Relaxed point defects in SrSiCu2S4 (P3121)

Each is one defect in a periodic cell, named by the atoms that it adds and removes. Nearby atoms may have rearranged, and its site needn't be the most stable one. Unless it was free, the lattice is the bulk crystal's, which may come from another functional.

One interstitial Sr atom (Cu18S36Si9Sr10, charge +1, atomic moments summing to 0.4 μB), loosely relaxed in r2SCAN:
73
Lattice="9.089 5.2475 0 0 10.495 0 0 0 15.0571" pbc="T T T"
Sr 1.46 2.435 0.021
Sr 3.071 5.351 -0.001
Sr 4.844 8.316 0.021
Sr 7.762 13.316 0.012
S 7.731 7.847 0.86
S 1.678 7.867 0.912
S 4.681 13.128 0.858
Cu 2.319 9.999 1.413
Cu 8.383 9.999 1.379
Cu 5.426 4.622 1.719
S 1.371 4.734 2.483
S 7.511 4.675 2.481
S 4.378 9.983 2.511
S 4.312 6.421 2.618
Si 2.163 6.733 2.647
Si 8.259 6.666 2.568
S 7.342 11.647 2.588
Si 5.225 11.936 2.551
S 1.28 1.13 2.677
Cu 2.24 3.019 3.721
Cu 5.272 8.275 3.729
Cu 8.292 13.46 3.751
S 7.448 7.721 4.213
S 4.437 13.005 4.208
S 1.381 7.751 4.299
Sr 5.762 5.197 5.076
Sr 8.777 10.431 5.055
Sr 2.738 10.458 5.087
S 1.396 2.667 5.865
S 4.426 7.911 5.868
S 7.447 13.14 5.871
Cu 2.269 7.391 6.432
Cu 8.314 7.385 6.366
Cu 5.273 12.625 6.363
Si 2.191 3.707 7.546
S 4.303 3.959 7.483
Si 5.226 8.958 7.541
S 1.261 9.238 7.481
S 7.338 9.219 7.479
Si 8.237 14.198 7.541
S 1.354 5.664 7.608
S 7.421 5.67 7.595
S 4.4 10.92 7.615
Cu 5.338 5.602 8.679
Cu 8.373 10.833 8.728
Cu 2.317 10.851 8.713
S 1.681 2.497 9.225
S 4.713 7.738 9.21
S 7.726 12.978 9.211
Sr 7.763 7.54 9.998
Sr 1.704 7.574 9.952
Sr 4.715 12.774 10.035
S 6.097 5.026 10.822
S 0.038 5.07 10.891
S 3.033 10.268 10.871
Cu 4.597 8.656 11.342
Cu 7.581 13.86 11.335
Cu 1.561 3.398 11.37
S 0.403 1.618 12.423
S 3.464 6.889 12.442
Si 4.802 5.183 12.459
Si 1.712 10.426 12.519
Si 7.776 10.434 12.533
S 6.477 12.126 12.497
S 3.479 3.497 12.619
S 6.521 8.718 12.567
S 0.367 8.774 12.595
Cu 1.292 6.806 13.074
Cu 7.561 6.95 13.697
Cu 4.54 12.199 13.724
S 6.005 5.356 14.227
S 2.994 10.563 14.229
S 9.081 10.568 14.223

One interstitial Cu atom (Cu19S36Si9Sr9, charge +1), loosely relaxed in r2SCAN:
73
Lattice="9.089 5.2475 0 0 10.495 0 0 0 15.0571" pbc="T T T"
S 7.714 7.937 0.797
S 1.692 7.953 0.791
S 4.721 13.191 0.812
Cu 5.474 4.994 1.206
Cu 2.298 10.107 1.322
Cu 8.343 10.085 1.27
Cu 3.568 4.059 2.297
S 1.35 4.774 2.415
S 7.415 4.778 2.429
S 4.372 10.004 2.422
Si 8.229 6.745 2.484
Si 2.149 6.78 2.487
Si 5.236 11.939 2.487
S 1.251 1.222 2.554
S 4.279 6.449 2.579
S 7.345 11.693 2.551
Cu 5.268 8.35 3.712
Cu 8.244 13.556 3.691
Cu 2.109 2.966 3.824
S 4.404 13.035 4.139
S 1.345 7.778 4.167
S 7.445 7.789 4.164
Sr 5.772 5.265 5.045
Sr 2.671 10.452 5.014
Sr 8.735 10.488 5.045
S 4.392 7.953 5.821
S 7.418 13.207 5.833
S 1.335 2.666 5.893
Cu 2.219 7.427 6.34
Cu 8.235 7.433 6.35
Cu 5.254 12.692 6.358
S 4.266 4.024 7.44
Si 2.157 3.763 7.535
Si 5.175 9.009 7.507
S 1.24 9.259 7.454
S 7.287 9.276 7.453
S 4.334 10.97 7.55
Si 8.215 14.251 7.521
S 1.315 5.72 7.574
S 7.379 5.716 7.593
Cu 5.293 5.644 8.7
Cu 2.275 10.888 8.709
Cu 8.331 10.89 8.708
S 1.655 2.55 9.205
S 4.671 7.799 9.185
S 7.701 13.038 9.192
Sr 1.669 7.584 10.018
Sr 7.719 7.595 10.013
Sr 4.699 12.832 10.017
S 6.047 5.079 10.84
S 3.032 10.333 10.855
S 9.08 10.341 10.858
Cu 1.546 3.464 11.336
Cu 4.583 8.703 11.331
Cu 7.605 13.946 11.336
S 0.418 1.694 12.407
S 3.459 6.959 12.446
Si 4.739 5.259 12.501
Si 1.714 10.498 12.51
Si 7.768 10.516 12.521
S 6.477 12.215 12.472
S 3.451 3.568 12.594
S 0.439 8.796 12.582
S 6.492 8.814 12.586
Cu 4.519 12.286 13.638
Cu 1.536 7.036 13.665
Cu 7.614 7.071 13.663
S 6.094 5.427 14.145
S 2.995 10.679 14.209
S 9.078 10.677 14.196
Sr 1.59 2.852 14.942
Sr 4.709 8.17 14.985
Sr 7.778 13.408 15.008

One interstitial Si atom (Cu18S36Si10Sr9, charge +4), relaxed in r2SCAN:
73
Lattice="9.089 5.2475 0 0 10.495 0 0 0 15.0571" pbc="T T T"
S 1.822 7.902 0.779
S 7.667 7.937 0.792
S 4.452 2.784 0.889
Cu 5.472 4.921 1.202
Cu 8.095 10.139 1.164
Cu 2.243 10.098 1.315
S 1.488 4.664 2.265
Si 3.676 4.081 2.513
S 7.401 4.799 2.451
Si 2.118 6.782 2.503
Si 8.194 6.789 2.501
S 4.317 10.048 2.489
S 7.317 11.789 2.481
Si 5.223 11.937 2.495
S 1.227 1.222 2.567
S 4.245 6.196 2.772
Cu 8.25 13.606 3.721
Cu 2.083 2.98 3.815
Cu 5.363 8.672 3.911
S 4.446 2.746 4.129
S 1.306 7.65 4.206
S 7.457 7.832 4.201
Sr 2.533 10.398 5.105
Sr 8.675 10.501 5.167
Sr 5.916 5.365 5.257
S 4.388 7.954 5.823
S 7.437 13.239 5.846
S 1.361 2.667 5.901
Cu 2.253 7.39 6.404
Cu 8.272 7.434 6.409
Cu 5.438 12.682 6.691
S 4.299 4.051 7.46
Si 5.177 9.006 7.528
S 1.268 9.209 7.506
S 7.286 9.267 7.476
S 4.317 10.963 7.524
Si 2.193 3.758 7.566
S 1.327 5.695 7.59
Si 8.25 14.237 7.585
S 7.469 5.721 7.69
Cu 5.34 5.649 8.723
Cu 2.303 10.875 8.723
Cu 8.353 10.873 8.727
S 1.666 2.531 9.205
S 4.673 7.791 9.19
S 7.683 13.002 9.207
Sr 1.703 7.535 10.03
Sr 7.716 7.621 10.031
Sr 4.694 12.846 10.038
S 0.009 5.093 10.877
S 6.062 5.065 10.865
S 3.071 10.341 10.864
Cu 1.544 3.438 11.331
Cu 4.599 8.7 11.324
Cu 7.61 13.92 11.337
S 0.387 1.638 12.351
S 3.485 6.949 12.442
Si 4.73 5.231 12.496
Si 1.716 10.473 12.48
Si 7.783 10.513 12.528
S 6.501 12.229 12.541
S 3.423 3.557 12.618
S 0.473 8.757 12.551
S 6.509 8.812 12.578
Cu 4.456 12.138 13.392
Cu 1.558 6.989 13.62
Cu 7.598 7.035 13.624
S -0.001 5.432 14.225
S 6.075 5.417 14.168
S 2.964 10.68 14.231
Sr 1.456 2.793 14.793
Sr 4.74 8.233 14.876
Sr 7.899 13.503 14.943

One interstitial Si atom (Cu18S36Si10Sr9, charge +3, atomic moments summing to 0.8 μB), loosely relaxed in r2SCAN:
73
Lattice="9.089 5.2475 0 0 10.495 0 0 0 15.0571" pbc="T T T"
S 1.732 7.938 0.786
S 7.673 7.953 0.809
S 4.688 13.065 0.785
Cu 5.433 4.885 1.229
Cu 8.25 10.132 1.244
Cu 2.267 10.103 1.322
S 1.252 4.814 2.364
Si 3.745 4.015 2.499
S 7.384 4.8 2.452
Si 2.083 6.816 2.517
Si 8.199 6.782 2.5
S 4.341 9.972 2.455
Si 5.282 11.847 2.487
S 1.234 1.226 2.554
S 7.369 11.731 2.573
S 4.229 6.43 2.734
Cu 2.087 3.028 3.747
Cu 8.245 13.62 3.722
Cu 5.248 8.388 3.792
S 1.317 7.771 4.212
S 7.441 7.826 4.185
S 4.506 13.023 4.177
Sr 2.605 10.429 5.081
Sr 8.71 10.523 5.126
Sr 5.876 5.345 5.205
S 1.38 2.689 5.865
S 4.38 7.947 5.859
S 7.445 13.253 5.859
Cu 2.226 7.409 6.385
Cu 8.285 7.442 6.359
Cu 5.359 12.685 6.505
Si 2.189 3.768 7.546
S 4.299 4.046 7.455
Si 5.192 9.013 7.532
S 1.269 9.243 7.492
S 7.301 9.271 7.46
S 4.34 10.974 7.546
S 1.328 5.708 7.59
Si 8.251 14.261 7.578
S 7.456 5.742 7.657
Cu 5.341 5.656 8.716
Cu 2.299 10.894 8.717
Cu 8.346 10.884 8.718
S 1.663 2.547 9.195
S 4.683 7.801 9.199
S 7.699 13.025 9.209
Sr 1.688 7.563 10.03
Sr 7.719 7.619 10.035
Sr 4.697 12.841 10.032
S 6.051 5.078 10.868
S 3.043 10.336 10.862
S 9.085 10.334 10.867
Cu 1.542 3.439 11.337
Cu 4.584 8.7 11.336
Cu 7.61 13.944 11.338
S 0.388 1.668 12.401
S 3.468 6.945 12.448
Si 4.725 5.235 12.512
Si 1.699 10.484 12.492
Si 7.772 10.507 12.522
S 6.491 12.219 12.488
S 3.436 3.547 12.616
S 0.451 8.769 12.574
S 6.493 8.81 12.593
Cu 4.512 12.189 13.548
Cu 1.55 7.003 13.65
Cu 7.591 7.051 13.677
S 6.06 5.415 14.189
S 2.96 10.678 14.219
S 9.075 10.677 14.209
Sr 1.52 2.84 14.882
Sr 4.703 8.204 14.925
Sr 7.838 13.436 14.973

S in place of one Sr atom (Cu18S37Si9Sr8, charge -2), loosely relaxed in r2SCAN:
72
Lattice="9.089 5.2475 0 0 10.495 0 0 0 15.0571" pbc="T T T"
Sr 7.76 13.389 0.002
S 7.706 8.015 0.805
S 4.779 13.158 0.797
S 1.72 7.933 0.899
Cu 5.36 4.813 1.234
Cu 8.41 10.139 1.426
S 1.482 4.571 2.28
S 7.411 4.834 2.325
Si 2.298 6.499 2.346
Cu 2.329 9.796 2.28
S 4.581 10.026 2.343
S 1.291 1.311 2.436
S 4.409 6.474 2.418
Si 8.286 6.768 2.442
Si 5.302 12.004 2.527
S 7.446 11.828 2.628
Cu 5.285 8.378 3.702
Cu 2.272 2.908 3.799
Cu 8.24 14.036 3.928
S 7.44 7.709 4.162
S 1.365 9.049 4.167
S 4.479 13.065 4.163
S 1.669 6.967 4.333
Sr 5.649 5.27 4.983
Sr 8.611 10.377 5.071
S 4.485 8.045 5.83
S 1.345 2.759 5.863
S 7.479 13.213 5.891
Cu 2.446 8.829 6.107
Cu 5.253 12.702 6.328
Cu 8.287 7.406 6.36
S 4.239 4.044 7.447
Si 2.099 3.841 7.515
Si 5.186 9.076 7.529
S 7.317 9.249 7.523
S 7.34 5.72 7.579
S 1.311 5.781 7.615
S 4.412 11.033 7.65
Si 8.206 14.262 7.604
S 1.199 9.306 7.823
Cu 5.266 5.659 8.697
Cu 8.371 10.891 8.713
Cu 2.331 11.035 8.708
S 1.633 2.616 9.215
S 4.672 7.814 9.196
S 7.623 13.007 9.234
Sr 7.722 7.589 10.008
Sr 4.686 12.865 10.01
Sr 1.684 7.516 10.064
S 6.047 5.101 10.849
S 9.075 10.342 10.895
S 3.046 10.354 10.862
Cu 4.583 8.716 11.334
Cu 7.619 13.956 11.343
Cu 1.571 3.485 11.357
S 0.422 1.696 12.404
Si 4.77 5.266 12.536
S 3.471 6.963 12.487
Si 1.753 10.512 12.528
S 6.481 12.212 12.475
S 3.49 3.56 12.604
S 0.45 8.81 12.597
S 6.498 8.818 12.592
Si 7.775 10.524 12.558
Cu 1.539 7.062 13.73
Cu 7.622 7.088 13.706
Cu 4.551 12.235 13.697
S 6.098 5.433 14.175
S 2.968 10.671 14.232
S 9.066 10.696 14.241
Sr 1.668 2.829 14.964
Sr 4.695 8.227 15.032

S in place of one Sr atom (Cu18S37Si9Sr8, charge -4), loosely relaxed in r2SCAN:
72
Lattice="9.089 5.2475 0 0 10.495 0 0 0 15.0571" pbc="T T T"
Sr 4.767 8.099 0.05
Sr 7.757 13.371 0.078
S 7.733 7.821 0.939
S 1.767 7.921 0.861
S 4.744 13.121 0.856
Cu 5.342 4.794 1.329
Cu 8.333 9.972 1.41
S 1.432 1.232 2.014
S 1.381 4.622 2.324
S 4.566 9.884 2.326
S 7.378 4.69 2.398
Cu 2.327 9.707 2.4
Si 2.165 6.546 2.453
Si 5.26 11.868 2.546
S 4.306 6.373 2.592
S 7.381 11.684 2.581
Si 8.549 6.475 2.784
Cu 5.321 8.252 3.698
Cu 8.344 13.653 3.85
S 1.391 7.441 4.178
S 7.47 7.773 4.178
Cu 2.391 11.729 4.248
S 4.399 12.771 4.245
S 0.416 10.592 4.672
Sr 5.807 5.246 5.021
Sr 8.797 10.415 5.033
Cu 2.302 9.275 5.287
S 4.333 8.227 5.784
S 1.427 2.952 5.852
S 7.441 13.192 5.934
Cu 8.554 6.913 6.073
Cu 5.267 12.689 6.397
S 4.291 4.089 7.502
Si 5.185 9.138 7.487
S 7.303 9.318 7.501
Si 2.142 3.888 7.555
S 1.304 9.234 7.564
Si 8.295 14.278 7.571
S 7.424 5.739 7.665
S 1.359 5.823 7.694
S 4.401 11.073 7.749
Cu 5.32 5.708 8.707
Cu 2.249 10.95 8.673
Cu 8.362 10.912 8.715
S 1.67 2.597 9.218
S 4.693 7.851 9.172
S 7.718 13.064 9.25
Sr 1.694 7.629 10.015
Sr 7.738 7.662 9.973
Sr 4.713 12.896 10.018
S 3.02 10.356 10.839
S 0.001 5.118 10.906
S 6.072 5.141 10.88
Cu 4.598 8.734 11.327
Cu 1.546 3.455 11.353
Cu 7.628 13.987 11.363
S 0.397 1.672 12.403
Si 4.766 5.279 12.545
S 3.465 6.967 12.471
Si 1.763 10.512 12.54
S 6.476 12.223 12.467
S 3.49 3.569 12.573
S 0.455 8.812 12.617
S 6.517 8.8 12.606
Si 7.768 10.527 12.556
Cu 1.534 7.055 13.741
Cu 4.542 12.28 13.721
Cu 7.66 7.088 13.834
S 6.048 5.405 14.219
S 3.015 10.659 14.196
S 9.016 10.714 14.257
Sr 1.613 2.983 14.906

S in place of one Sr atom (Cu18S37Si9Sr8, charge -1, atomic moments summing to 0.9 μB), loosely relaxed in r2SCAN:
72
Lattice="9.089 5.2475 0 0 10.495 0 0 0 15.0571" pbc="T T T"
S 7.71 8.023 0.807
S 4.773 13.163 0.802
S 1.713 7.902 0.895
Cu 5.342 4.828 1.232
Cu 8.411 10.144 1.435
Cu 2.263 9.818 2.119
S 1.471 4.577 2.334
S 7.399 4.841 2.314
Si 2.314 6.497 2.362
S 4.42 6.488 2.44
Si 8.252 6.781 2.447
S 4.543 10.034 2.354
S 1.265 1.323 2.478
Si 5.289 12.015 2.533
S 7.434 11.825 2.652
Cu 5.338 8.427 3.705
Cu 2.269 2.915 3.812
Cu 8.183 13.975 3.899
S 1.308 9.122 4.081
S 7.45 7.71 4.187
S 4.478 13.071 4.172
S 1.665 7.049 4.324
Sr 5.633 5.287 5.019
Sr 8.661 10.367 5.088
S 4.478 8.097 5.82
S 1.365 2.711 5.882
S 7.472 13.191 5.887
Cu 2.443 8.963 5.979
Cu 5.233 12.684 6.335
Cu 8.305 7.396 6.381
Si 2.107 3.814 7.529
S 4.244 4.039 7.462
Si 5.211 9.08 7.541
S 7.334 9.246 7.521
S 7.349 5.711 7.583
S 1.326 5.759 7.607
Si 8.212 14.258 7.588
S 4.423 11.032 7.678
S 1.224 9.276 7.756
Cu 5.272 5.656 8.704
Cu 8.388 10.884 8.717
Cu 2.324 10.976 8.712
S 1.651 2.587 9.229
S 4.677 7.812 9.19
S 7.657 13.01 9.225
Sr 7.735 7.583 10.018
Sr 4.694 12.868 10.031
Sr 1.693 7.513 10.058
S 0.001 5.09 10.898
S 6.052 5.097 10.854
S 3.05 10.348 10.881
Cu 4.581 8.701 11.338
Cu 7.617 13.952 11.342
Cu 1.575 3.471 11.365
S 0.428 1.695 12.427
Si 4.769 5.26 12.537
S 3.467 6.955 12.491
Si 1.742 10.503 12.541
S 6.485 12.207 12.474
S 3.492 3.554 12.618
S 0.444 8.802 12.607
S 6.505 8.815 12.588
Si 7.783 10.52 12.555
Cu 1.526 7.04 13.707
Cu 7.62 7.086 13.704
Cu 4.55 12.222 13.699
S 6.095 5.436 14.179
S 2.964 10.66 14.252
S 9.067 10.69 14.254
Sr 1.673 2.847 14.972
Sr 4.718 8.22 15.011
Sr 7.739 13.383 15.042

S in place of one Sr atom (Cu18S37Si9Sr8, charge -3, atomic moments summing to 0.8 μB), loosely relaxed in r2SCAN:
72
Lattice="9.089 5.2475 0 0 10.495 0 0 0 15.0571" pbc="T T T"
Sr 4.69 8.104 0.047
Sr 7.725 13.33 0.062
S 1.685 7.896 0.84
S 7.652 7.956 0.786
S 4.705 13.151 0.841
Cu 5.357 4.794 1.373
Cu 2.31 10.019 1.381
Cu 8.352 10.077 1.35
S 1.296 1.34 2.223
S 1.371 4.644 2.286
S 7.471 4.73 2.408
Si 8.271 6.713 2.414
S 4.411 9.944 2.375
Si 2.144 6.57 2.479
S 7.331 11.687 2.54
Si 5.228 11.885 2.513
S 4.296 6.409 2.56
Cu 5.26 8.286 3.711
Cu 2.344 1.729 4.234
S 1.343 7.372 4.215
S 7.489 7.679 4.151
S 4.472 12.932 4.195
Cu 8.674 14.387 4.179
Sr 5.699 5.234 5.023
S 1.14 10.482 5.031
Sr 8.649 10.487 5.018
S 1.358 3.114 5.799
Cu 2.32 8.719 5.817
Cu 8.709 6.612 5.885
S 4.458 8.017 5.853
S 7.496 13.281 5.887
Cu 5.293 12.67 6.353
S 4.296 4.047 7.505
Si 5.217 9.078 7.528
S 7.319 9.281 7.508
Si 2.14 3.902 7.556
S 7.464 5.74 7.627
Si 8.268 14.253 7.626
S 4.392 11.016 7.662
S 1.362 5.826 7.755
S 1.291 9.129 7.836
Cu 5.347 5.678 8.697
Cu 2.305 10.947 8.686
Cu 8.34 10.895 8.713
S 1.66 2.567 9.186
S 4.691 7.813 9.205
S 7.633 13.012 9.252
Sr 7.729 7.626 9.977
Sr 4.691 12.839 10.002
Sr 1.681 7.49 10.155
S 6.08 5.1 10.887
S 3.031 10.328 10.891
S 9.055 10.297 10.894
Cu 1.552 3.421 11.333
Cu 4.58 8.688 11.34
Cu 7.617 13.923 11.365
S 0.411 1.667 12.433
S 3.48 6.934 12.518
Si 1.733 10.483 12.549
Si 7.748 10.484 12.547
S 6.459 12.179 12.471
S 3.486 3.539 12.574
Si 4.777 5.239 12.552
S 0.425 8.795 12.647
S 6.477 8.778 12.617
Cu 1.534 7.032 13.737
Cu 7.601 7.025 13.71
Cu 4.558 12.274 13.745
S 6.061 5.378 14.231
S 3.005 10.653 14.227
S 9.036 10.675 14.214
Sr 1.664 2.961 14.949

S in place of one Cu atom (Cu17S37Si9Sr9, charge +1), loosely relaxed in r2SCAN:
72
Lattice="9.089 5.2475 0 0 10.495 0 0 0 15.0571" pbc="T T T"
Sr 1.594 2.831 0.016
Sr 4.696 8.149 0.048
Sr 7.772 13.385 0.013
S 1.68 7.915 0.824
S 4.696 13.172 0.837
S 7.692 7.947 0.88
Cu 2.263 10.086 1.333
Cu 8.37 10.087 1.314
Cu 5.291 4.839 1.357
S 1.325 4.77 2.424
S 7.375 4.759 2.463
Si 2.165 6.727 2.518
Si 8.207 6.717 2.541
S 4.345 10.011 2.461
Si 5.2 11.963 2.516
S 1.232 1.183 2.598
S 4.276 6.446 2.616
S 7.315 11.7 2.57
Cu 2.243 3.038 3.592
Cu 5.214 8.307 3.714
Cu 8.24 13.555 3.715
S 1.357 7.774 4.183
S 7.412 7.762 4.212
S 4.413 13.022 4.181
Sr 5.719 5.24 5.039
Sr 2.693 10.485 5.019
Sr 8.739 10.499 4.99
S 1.389 2.759 5.737
S 4.389 7.947 5.856
S 7.438 13.219 5.867
Cu 2.229 7.405 6.341
Cu 8.338 7.476 6.363
Cu 5.262 12.71 6.36
S 7.293 9.265 7.441
Si 2.152 3.766 7.452
S 4.267 4.024 7.485
Si 5.182 8.997 7.53
S 1.278 9.253 7.461
Si 8.252 14.3 7.519
S 1.296 5.718 7.563
S 7.407 5.751 7.583
S 4.367 10.967 7.576
Cu 8.189 10.973 8.632
Cu 5.349 5.671 8.709
Cu 2.292 10.909 8.701
S 1.492 2.481 8.996
S 4.692 7.799 9.222
S 7.752 13.115 9.217
Sr 4.77 12.773 9.994
Sr 1.707 7.448 10.067
Sr 7.741 7.596 10.113
S 8.827 10.351 10.748
S 6.086 5.073 10.896
S 2.988 10.356 10.878
S 2.496 3.822 11.116
Cu 4.538 8.717 11.368
Cu 7.615 13.934 11.413
S 0.378 1.667 12.529
S 3.508 6.956 12.531
Si 1.656 10.495 12.547
Si 7.708 10.476 12.524
S 6.462 12.216 12.521
Si 4.881 5.335 12.602
S 0.467 8.725 12.602
S 6.438 8.784 12.671
S 3.591 3.619 12.86
Cu 1.548 6.977 13.706
Cu 7.643 7.003 13.81
Cu 4.583 12.165 13.781
S 2.97 10.649 14.24
S 9.068 10.626 14.172
S 6.102 5.427 14.31

S in place of one Si atom (Cu18S37Si8Sr9, charge +2), loosely relaxed in r2SCAN:
72
Lattice="9.089 5.2475 0 0 10.495 0 0 0 15.0571" pbc="T T T"
Sr 4.713 8.094 0.048
Sr 1.684 2.988 0.064
Sr 7.743 13.397 0.053
S 7.733 7.947 0.824
S 1.688 7.958 0.809
S 4.698 13.192 0.826
Cu 5.322 4.855 1.346
Cu 2.32 10.119 1.341
Cu 8.329 10.098 1.349
S 7.397 4.774 2.441
S 4.371 10.022 2.407
S 1.319 4.791 2.457
Si 2.165 6.746 2.516
Si 8.226 6.737 2.512
Si 5.203 11.982 2.518
S 1.257 1.231 2.572
S 4.276 6.453 2.593
S 7.312 11.717 2.591
Cu 2.196 3.073 3.71
Cu 5.226 8.309 3.678
Cu 8.259 13.563 3.712
S 1.368 7.804 4.175
S 7.421 7.786 4.177
S 4.391 13.025 4.177
Sr 5.734 5.245 5.02
Sr 2.692 10.491 5.015
Sr 8.752 10.49 5.017
S 4.399 7.973 5.84
S 1.371 2.686 5.859
S 7.433 13.202 5.861
Cu 2.223 7.421 6.34
Cu 8.274 7.434 6.338
Cu 5.247 12.69 6.344
Si 2.167 3.738 7.528
S 4.279 4.024 7.462
Si 5.206 9.01 7.51
S 1.263 9.25 7.48
S 7.314 9.265 7.468
Si 8.233 14.249 7.534
S 1.318 5.695 7.576
S 7.409 5.719 7.596
S 4.376 10.971 7.61
Cu 5.345 5.621 8.713
Cu 2.337 10.858 8.738
Cu 8.326 10.896 8.709
S 1.683 2.523 9.236
S 4.685 7.776 9.19
S 7.739 13.048 9.235
Sr 1.701 7.49 9.964
Sr 7.759 7.579 9.987
Sr 4.741 12.879 9.998
S 6.072 5.091 10.887
S 3.116 10.25 10.852
S 9.077 10.322 10.868
Cu 4.646 8.639 11.297
Cu 1.479 3.417 11.387
Cu 7.599 13.949 11.428
Si 4.738 5.245 12.545
S 3.457 6.944 12.461
S 0.452 8.73 12.51
S 1.818 10.506 12.515
Si 7.799 10.511 12.55
S 6.492 12.203 12.488
S 0.364 1.808 12.584
S 3.468 3.535 12.606
S 6.486 8.814 12.635
Cu 7.546 7.05 13.677
Cu 1.476 7.074 13.692
Cu 4.548 12.306 13.757
S 6.031 5.424 14.234
S 3.035 10.707 14.226
S 9.067 10.691 14.241

S in place of one Si atom (Cu18S37Si8Sr9, charge +1, atomic moments summing to 0.8 μB), loosely relaxed in r2SCAN:
72
Lattice="9.089 5.2475 0 0 10.495 0 0 0 15.0571" pbc="T T T"
Sr 1.663 2.949 0.026
Sr 4.702 8.106 0.036
Sr 7.748 13.403 0.015
S 4.705 2.715 0.845
S 7.717 7.949 0.841
S 1.689 7.957 0.813
Cu 2.325 10.119 1.333
Cu 5.331 4.866 1.352
Cu 8.333 10.099 1.352
S 1.326 4.785 2.449
S 7.403 4.773 2.442
S 4.376 10.025 2.429
Si 2.168 6.744 2.51
Si 8.225 6.737 2.514
Si 5.207 11.987 2.52
S 1.256 1.23 2.575
S 4.281 6.463 2.599
S 7.317 11.721 2.591
Cu 2.197 3.071 3.71
Cu 5.232 8.313 3.698
Cu 8.266 13.567 3.709
S 1.371 7.796 4.177
S 7.427 7.781 4.187
S 4.393 13.027 4.185
Sr 5.739 5.243 5.021
Sr 2.698 10.49 5.015
Sr 8.757 10.489 5.018
S 4.399 7.962 5.845
S 7.435 13.206 5.849
S 1.376 2.694 5.859
Cu 2.222 7.423 6.342
Cu 8.286 7.43 6.34
Cu 5.255 12.682 6.344
Si 2.168 3.742 7.536
S 4.281 4.015 7.461
Si 5.207 8.999 7.518
S 1.26 9.253 7.476
S 7.317 9.255 7.47
Si 8.23 14.252 7.526
S 1.326 5.701 7.585
S 7.411 5.721 7.594
S 4.377 10.963 7.596
Cu 5.345 5.616 8.707
Cu 2.33 10.867 8.73
Cu 8.332 10.891 8.705
S 1.677 2.527 9.235
S 4.69 7.761 9.185
S 7.716 13.038 9.201
Sr 1.682 7.528 9.999
Sr 7.757 7.575 10.03
Sr 4.724 12.869 10.004
S 3.165 10.263 10.828
S 6.057 5.086 10.877
S 9.065 10.341 10.868
Cu 4.649 8.634 11.305
Cu 1.487 3.45 11.39
Cu 7.574 13.928 11.382
Si 4.734 5.245 12.542
S 3.45 6.941 12.465
S 0.392 8.661 12.51
S 1.857 10.498 12.516
S 6.476 12.194 12.469
S 0.33 1.873 12.58
S 3.466 3.537 12.601
S 6.469 8.821 12.644
Si 7.785 10.507 12.551
Cu 1.48 7.045 13.691
Cu 7.531 7.055 13.696
Cu 4.591 12.333 13.768
S 6.022 5.422 14.232
S 3.101 10.718 14.248
S 9.054 10.673 14.243

Sr in place of one S atom (Cu18S35Si9Sr10, charge +2), loosely relaxed in r2SCAN:
72
Lattice="9.089 5.2475 0 0 10.495 0 0 0 15.0571" pbc="T T T"
Sr 7.705 13.363 0.009
Sr 1.656 2.865 0.102
Sr 4.667 8.156 0.103
S 7.73 7.947 0.84
S 1.648 7.939 0.859
S 4.682 13.194 0.877
Cu 8.381 10.12 1.252
Cu 5.29 4.85 1.389
Cu 2.252 10.098 1.426
S 1.314 4.775 2.447
S 7.376 4.777 2.446
Si 2.148 6.726 2.543
Si 8.202 6.74 2.531
S 4.36 10.028 2.468
Si 5.207 11.983 2.537
S 1.229 1.233 2.647
S 4.259 6.464 2.626
S 7.323 11.704 2.561
Cu 2.22 3.093 3.71
Cu 5.213 8.318 3.72
Cu 8.244 13.561 3.699
S 4.407 2.549 4.209
S 1.346 7.778 4.217
S 7.406 7.799 4.202
Sr 5.716 5.273 5.014
Sr 2.727 10.534 4.958
Sr 8.733 10.507 4.963
S 1.356 2.855 5.881
S 4.376 7.995 5.876
S 7.438 13.241 5.881
Cu 5.267 12.736 6.349
Cu 2.168 7.522 6.408
Cu 8.275 7.502 6.354
S 1.222 9.483 7.341
S 4.267 4.025 7.528
Si 5.174 9.059 7.526
S 7.301 9.307 7.517
Si 8.217 14.367 7.503
Si 2.159 3.854 7.558
S 7.344 5.801 7.611
S 4.345 11.027 7.588
S 1.393 5.839 7.824
Cu 8.239 11.126 8.342
Cu 2.277 11.091 8.642
Cu 5.269 5.68 8.727
S 1.448 2.671 9.225
S 4.66 7.848 9.215
S 7.908 13.142 9.259
Sr 1.748 8.116 9.832
Sr 5.066 12.763 9.914
Sr 7.559 7.597 10.137
S 6.043 5.059 10.867
S 3.052 10.461 10.929
Cu 2.37 2.162 11.246
Sr 1.403 4.9 11.297
Cu 4.573 8.722 11.346
Cu 7.574 13.949 11.496
S 3.362 6.876 12.334
Si 7.679 10.434 12.301
S 0.373 1.7 12.507
Si 4.76 5.233 12.543
S 6.431 12.187 12.521
S 0.475 8.742 12.574
Si 1.678 10.489 12.633
S 3.53 3.47 12.704
S 6.333 8.792 12.719
Cu 7.491 7.068 13.739
Cu 1.523 7.012 13.794
Cu 4.602 12.194 13.861
S 9.084 10.577 14.054
S 5.966 5.444 14.255
S 2.956 10.658 14.302
